Relaxed surfaces of IrCu7Pt12Pd12 (Pm-3m)

Miller indices refer to the conventional cell with roughly a = 7.7 Å. A slab's termination, or an adsorbate's site, needn't be the most stable one. Unless it was free, the lattice is the bulk crystal's, which may come from another functional.

A (111) slab (14 Cu, 2 Ir, 24 Pd and 24 Pt atoms), relaxed in r2SCAN with the first 32 atoms held:
64
Lattice="10.9112 0 0 5.4556 9.4494 0 0 0 21.0118" pbc="T T F"
Pd 5.456 1.537 5.91
Pd 10.911 1.58 5.915
Pd 4.059 3.956 5.91
Pd 6.853 3.956 5.91
Pt 9.556 3.973 5.913
Pt 12.267 3.973 5.913
Pt 8.218 6.289 5.913
Ir 10.911 6.3 5.902
Pt 13.604 6.289 5.913
Pt 9.574 8.637 5.913
Pt 12.249 8.637 5.913
Pd 6.824 8.66 5.915
Pd 14.999 8.66 5.915
Cu 2.734 1.579 5.97
Cu 8.177 1.579 5.97
Cu 5.456 6.292 5.97
Cu 0 0 8.139
Pd 2.725 0 8.139
Cu 5.456 0 8.139
Pd 8.186 0 8.139
Pd 1.363 2.36 8.139
Pt 4.087 2.36 8.131
Pt 6.824 2.36 8.131
Pd 9.549 2.36 8.139
Cu 2.728 4.725 8.139
Pt 5.456 4.73 8.131
Cu 8.183 4.725 8.139
Pt 10.911 4.719 8.147
Pd 4.093 7.089 8.139
Pd 6.818 7.089 8.139
Pt 9.542 7.09 8.147
Pt 12.28 7.09 8.147
Pd 1.362 0.786 10.331
Pt 4.083 0.774 10.343
Pt 6.828 0.774 10.343
Pd 9.549 0.786 10.331
Pt 2.712 3.149 10.343
Ir 5.456 3.15 10.342
Pt 8.2 3.149 10.343
Pt 4.084 5.526 10.343
Pt 6.827 5.526 10.343
Pd 5.456 7.877 10.331
Cu 10.911 3.15 10.368
Pd 9.548 5.512 10.355
Pd 12.275 5.512 10.355
Cu 8.184 7.874 10.368
Pd 10.911 7.874 10.355
Cu 13.639 7.874 10.368
Cu 10.911 6.3 12.491
Cu 2.704 1.561 12.553
Pt 5.456 1.599 12.575
Cu 8.207 1.561 12.553
Pt 10.911 1.558 12.567
Pt 4.113 3.925 12.575
Pt 6.798 3.925 12.575
Pd 9.551 3.898 12.569
Pd 12.271 3.898 12.569
Cu 5.456 6.327 12.553
Pd 8.151 6.323 12.569
Pd 13.671 6.323 12.569
Pt 6.805 8.67 12.567
Pd 9.511 8.678 12.569
Pd 12.311 8.678 12.569
Pt 15.017 8.67 12.567

A (111) slab (14 Cu, 2 Ir, 24 Pd and 24 Pt atoms), relaxed in r2SCAN with the first 32 atoms held:
64
Lattice="10.9112 0 0 5.4556 9.4494 0 0 0 21.0118" pbc="T T F"
Cu 2.705 1.562 5.933
Pt 5.456 1.599 5.91
Cu 8.206 1.562 5.933
Pt 10.911 1.56 5.919
Pt 4.113 3.925 5.91
Pt 6.798 3.925 5.91
Pd 9.553 3.898 5.927
Pd 12.27 3.898 5.927
Cu 5.456 6.326 5.933
Pd 8.152 6.324 5.927
Pd 13.67 6.324 5.927
Pt 6.807 8.669 5.919
Pd 9.511 8.677 5.927
Pd 12.312 8.677 5.927
Pt 15.016 8.669 5.919
Cu 10.911 6.3 6.006
Pd 1.363 0.787 8.147
Pt 4.087 0.779 8.145
Pt 6.824 0.779 8.145
Pd 9.549 0.787 8.147
Pt 2.718 3.15 8.145
Ir 5.456 3.15 8.145
Pt 8.193 3.15 8.145
Cu 10.911 3.15 8.145
Pt 4.087 5.521 8.145
Pt 6.824 5.521 8.145
Pd 9.549 5.513 8.143
Pd 12.274 5.513 8.143
Pd 5.456 7.876 8.147
Cu 8.183 7.875 8.145
Pd 10.911 7.873 8.143
Cu 13.639 7.875 8.145
Pt 10.911 4.706 10.314
Pt 9.531 7.096 10.314
Pt 12.291 7.096 10.314
Cu 0 0 10.413
Pd 2.718 0.001 10.359
Cu 5.456 0.003 10.372
Pd 8.193 0.001 10.359
Pd 1.36 2.354 10.359
Pt 4.09 2.361 10.356
Pt 6.821 2.361 10.356
Pd 9.551 2.354 10.359
Cu 2.73 4.723 10.372
Pt 5.456 4.727 10.356
Cu 8.181 4.723 10.372
Pd 4.097 7.095 10.359
Pd 6.814 7.095 10.359
Cu 2.737 1.58 12.523
Cu 8.174 1.58 12.523
Cu 5.456 6.289 12.523
Pd 5.456 1.537 12.585
Pd 10.911 1.583 12.596
Pd 4.059 3.956 12.585
Pd 6.852 3.956 12.585
Pt 9.559 3.975 12.571
Pt 12.263 3.975 12.571
Pt 8.222 6.291 12.571
Ir 10.911 6.3 12.556
Pt 13.6 6.291 12.571
Pt 9.574 8.633 12.571
Pt 12.249 8.633 12.571
Pd 6.827 8.658 12.596
Pd 14.996 8.658 12.596

A (111) slab with H2O added as an adsorbate (14 Cu, 2 H, 2 Ir, 1 O, 24 Pd and 24 Pt atoms), relaxed in r2SCAN with the first 32 atoms held:
67
Lattice="10.9112 0 0 5.4556 9.4494 0 0 0 21.0118" pbc="T T F"
Cu 2.705 1.562 5.933
Pt 5.456 1.599 5.91
Cu 8.206 1.562 5.933
Pt 10.911 1.56 5.919
Pt 4.113 3.925 5.91
Pt 6.798 3.925 5.91
Pd 9.553 3.898 5.927
Pd 12.27 3.898 5.927
Cu 5.456 6.326 5.933
Pd 8.152 6.324 5.927
Pd 13.67 6.324 5.927
Pt 6.807 8.669 5.919
Pd 9.511 8.677 5.927
Pd 12.312 8.677 5.927
Pt 15.016 8.669 5.919
Cu 10.911 6.3 6.006
Pd 1.363 0.787 8.147
Pt 4.087 0.779 8.145
Pt 6.824 0.779 8.145
Pd 9.549 0.787 8.147
Pt 2.718 3.15 8.145
Ir 5.456 3.15 8.145
Pt 8.193 3.15 8.145
Cu 10.911 3.15 8.145
Pt 4.087 5.521 8.145
Pt 6.824 5.521 8.145
Pd 9.549 5.513 8.143
Pd 12.274 5.513 8.143
Pd 5.456 7.876 8.147
Cu 8.183 7.875 8.145
Pd 10.911 7.873 8.143
Cu 13.639 7.875 8.145
Pt 10.913 4.717 10.335
Pt 9.549 7.086 10.345
Pt 12.281 7.089 10.336
Cu 0 0 10.416
Cu 5.456 0.003 10.371
Pt 4.091 2.362 10.356
Pt 6.821 2.362 10.356
Pd 9.554 2.354 10.355
Pd 12.269 2.354 10.354
Cu 2.731 4.723 10.37
Pt 5.456 4.725 10.356
Cu 8.181 4.723 10.371
Pd 6.817 7.096 10.355
Pd 15.007 7.097 10.354
Pd 8.175 9.447 10.354
Pd 13.649 9.448 10.355
Cu 2.732 1.58 12.526
Cu 8.178 1.578 12.527
Cu 5.454 6.293 12.526
Pd 5.456 1.544 12.589
Pd 10.912 1.583 12.603
Pd 4.065 3.953 12.59
Pd 6.847 3.953 12.589
Pt 9.543 3.957 12.568
Pt 12.281 3.956 12.568
Pt 8.196 6.288 12.567
Ir 10.905 6.305 12.648
Pt 13.627 6.285 12.567
Pd 6.824 8.66 12.601
Pt 9.564 8.659 12.566
Pt 12.257 8.656 12.569
Pd 14.997 8.658 12.602
O 10.983 6.258 14.83
H 11.056 5.307 15.007
H 11.863 6.625 15.008

A (111) slab with H2O added as an adsorbate (14 Cu, 2 H, 2 Ir, 1 O, 24 Pd and 24 Pt atoms), relaxed in r2SCAN with the first 32 atoms held:
67
Lattice="10.9112 0 0 5.4556 9.4494 0 0 0 21.0118" pbc="T T F"
Cu 2.705 1.562 5.933
Pt 5.456 1.599 5.91
Cu 8.206 1.562 5.933
Pt 10.911 1.56 5.919
Pt 4.113 3.925 5.91
Pt 6.798 3.925 5.91
Pd 9.553 3.898 5.927
Pd 12.27 3.898 5.927
Cu 5.456 6.326 5.933
Pd 8.152 6.324 5.927
Pd 13.67 6.324 5.927
Pt 6.807 8.669 5.919
Pd 9.511 8.677 5.927
Pd 12.312 8.677 5.927
Pt 15.016 8.669 5.919
Cu 10.911 6.3 6.006
Pd 1.363 0.787 8.147
Pt 4.087 0.779 8.145
Pt 6.824 0.779 8.145
Pd 9.549 0.787 8.147
Pt 2.718 3.15 8.145
Ir 5.456 3.15 8.145
Pt 8.193 3.15 8.145
Cu 10.911 3.15 8.145
Pt 4.087 5.521 8.145
Pt 6.824 5.521 8.145
Pd 9.549 5.513 8.143
Pd 12.274 5.513 8.143
Pd 5.456 7.876 8.147
Cu 8.183 7.875 8.145
Pd 10.911 7.873 8.143
Cu 13.639 7.875 8.145
Pt 10.909 4.71 10.318
Pt 9.526 7.099 10.318
Pt 12.287 7.096 10.318
Pd 2.706 -0.001 10.371
Cu 5.452 0.006 10.37
Pd 8.191 0.002 10.359
Pt 4.09 2.361 10.355
Pt 6.819 2.363 10.358
Pd 9.55 2.355 10.359
Pd 12.268 2.356 10.36
Cu 2.731 4.723 10.372
Pt 5.456 4.727 10.355
Cu 8.177 4.725 10.37
Pd 6.809 7.107 10.371
Pd 15.004 7.096 10.36
Cu 5.459 9.448 10.427
Cu 2.738 1.59 12.513
Cu 8.171 1.582 12.527
Cu 5.447 6.283 12.514
Pd 5.453 1.54 12.591
Pd 10.901 1.591 12.604
Pd 4.06 3.956 12.589
Pd 6.849 3.957 12.591
Pt 9.554 3.969 12.572
Pt 12.267 3.973 12.573
Pt 8.222 6.279 12.576
Ir 10.909 6.301 12.556
Pt 13.604 6.289 12.573
Pt 9.585 8.639 12.576
Pt 12.251 8.64 12.572
Pd 6.827 8.656 12.641
Pd 14.983 8.663 12.604
O 6.85 8.661 15.026
H 7.739 9.023 15.132
H 6.967 7.711 15.156

A (111) slab with NH3 added as an adsorbate (14 Cu, 3 H, 2 Ir, 1 N, 24 Pd and 24 Pt atoms), relaxed in r2SCAN with the first 32 atoms held:
68
Lattice="10.9112 0 0 5.4556 9.4494 0 0 0 21.0118" pbc="T T F"
Cu 2.705 1.562 5.933
Pt 5.456 1.599 5.91
Cu 8.206 1.562 5.933
Pt 10.911 1.56 5.919
Pt 4.113 3.925 5.91
Pt 6.798 3.925 5.91
Pd 9.553 3.898 5.927
Pd 12.27 3.898 5.927
Cu 5.456 6.326 5.933
Pd 8.152 6.324 5.927
Pd 13.67 6.324 5.927
Pt 6.807 8.669 5.919
Pd 9.511 8.677 5.927
Pd 12.312 8.677 5.927
Pt 15.016 8.669 5.919
Cu 10.911 6.3 6.006
Pd 1.363 0.787 8.147
Pt 4.087 0.779 8.145
Pt 6.824 0.779 8.145
Pd 9.549 0.787 8.147
Pt 2.718 3.15 8.145
Ir 5.456 3.15 8.145
Pt 8.193 3.15 8.145
Cu 10.911 3.15 8.145
Pt 4.087 5.521 8.145
Pt 6.824 5.521 8.145
Pd 9.549 5.513 8.143
Pd 12.274 5.513 8.143
Pd 5.456 7.876 8.147
Cu 8.183 7.875 8.145
Pd 10.911 7.873 8.143
Cu 13.639 7.875 8.145
Pt 10.911 4.725 10.343
Pt 9.547 7.087 10.342
Pt 12.274 7.087 10.343
Cu -0.001 0 10.415
Cu 5.455 0.002 10.369
Pt 4.09 2.362 10.356
Pt 6.82 2.362 10.356
Pd 9.553 2.356 10.355
Pd 12.268 2.357 10.355
Cu 2.729 4.724 10.37
Pt 5.455 4.726 10.356
Cu 8.182 4.724 10.369
Pd 6.817 7.096 10.355
Pd 15.004 7.095 10.355
Pd 8.174 9.447 10.355
Pd 13.647 9.447 10.355
Cu 2.732 1.578 12.527
Cu 8.177 1.577 12.527
Cu 5.455 6.294 12.527
Pd 5.455 1.544 12.587
Pd 10.91 1.581 12.601
Pd 4.064 3.953 12.587
Pd 6.845 3.952 12.587
Pt 9.54 3.954 12.567
Pt 12.28 3.955 12.568
Pt 8.194 6.286 12.567
Pt 13.626 6.286 12.568
Pd 6.824 8.659 12.6
Pt 9.564 8.659 12.567
Pt 12.256 8.659 12.568
Pd 14.996 8.659 12.601
Ir 10.91 6.299 12.701
N 10.899 6.303 14.788
H 10.93 5.348 15.132
H 10.053 6.752 15.123
H 11.707 6.81 15.134

A (111) slab with NH3 added as an adsorbate (14 Cu, 3 H, 2 Ir, 1 N, 24 Pd and 24 Pt atoms), relaxed in r2SCAN with the first 32 atoms held:
68
Lattice="10.9112 0 0 5.4556 9.4494 0 0 0 21.0118" pbc="T T F"
Pd 5.456 1.537 5.91
Pd 10.911 1.58 5.915
Pd 4.059 3.956 5.91
Pd 6.853 3.956 5.91
Pt 9.556 3.973 5.913
Pt 12.267 3.973 5.913
Pt 8.218 6.289 5.913
Ir 10.911 6.3 5.902
Pt 13.604 6.289 5.913
Pt 9.574 8.637 5.913
Pt 12.249 8.637 5.913
Pd 6.824 8.66 5.915
Pd 14.999 8.66 5.915
Cu 2.734 1.579 5.97
Cu 8.177 1.579 5.97
Cu 5.456 6.292 5.97
Cu 0 0 8.139
Pd 2.725 0 8.139
Cu 5.456 0 8.139
Pd 8.186 0 8.139
Pd 1.363 2.36 8.139
Pt 4.087 2.36 8.131
Pt 6.824 2.36 8.131
Pd 9.549 2.36 8.139
Cu 2.728 4.725 8.139
Pt 5.456 4.73 8.131
Cu 8.183 4.725 8.139
Pt 10.911 4.719 8.147
Pd 4.093 7.089 8.139
Pd 6.818 7.089 8.139
Pt 9.542 7.09 8.147
Pt 12.28 7.09 8.147
Pd 1.359 0.791 10.331
Pt 4.082 0.772 10.344
Pt 6.821 0.778 10.336
Pd 9.544 0.79 10.338
Pt 8.192 3.153 10.336
Pt 6.828 5.528 10.344
Pd 12.275 5.512 10.35
Pd 5.451 7.877 10.331
Cu 10.908 3.145 10.364
Pt 2.718 3.154 10.356
Ir 5.422 3.169 10.402
Pt 4.084 5.519 10.356
Pd 9.548 5.512 10.355
Cu 8.181 7.876 10.373
Pd 10.911 7.874 10.355
Cu 13.641 7.88 10.364
Cu 2.698 1.545 12.532
Cu 5.467 6.341 12.532
Cu 10.909 6.301 12.497
Pt 5.476 1.581 12.58
Cu 8.211 1.559 12.558
Pt 10.913 1.557 12.578
Pt 6.824 3.917 12.58
Pd 9.553 3.899 12.572
Pd 12.245 3.904 12.558
Pd 8.159 6.321 12.578
Pd 13.653 6.342 12.558
Pt 6.81 8.668 12.574
Pd 9.517 8.672 12.579
Pd 12.311 8.676 12.572
Pt 15.019 8.67 12.578
Pt 4.118 3.922 12.688
N 3.962 4.011 14.815
H 3.108 3.565 15.13
H 3.968 4.973 15.135
H 4.759 3.523 15.211
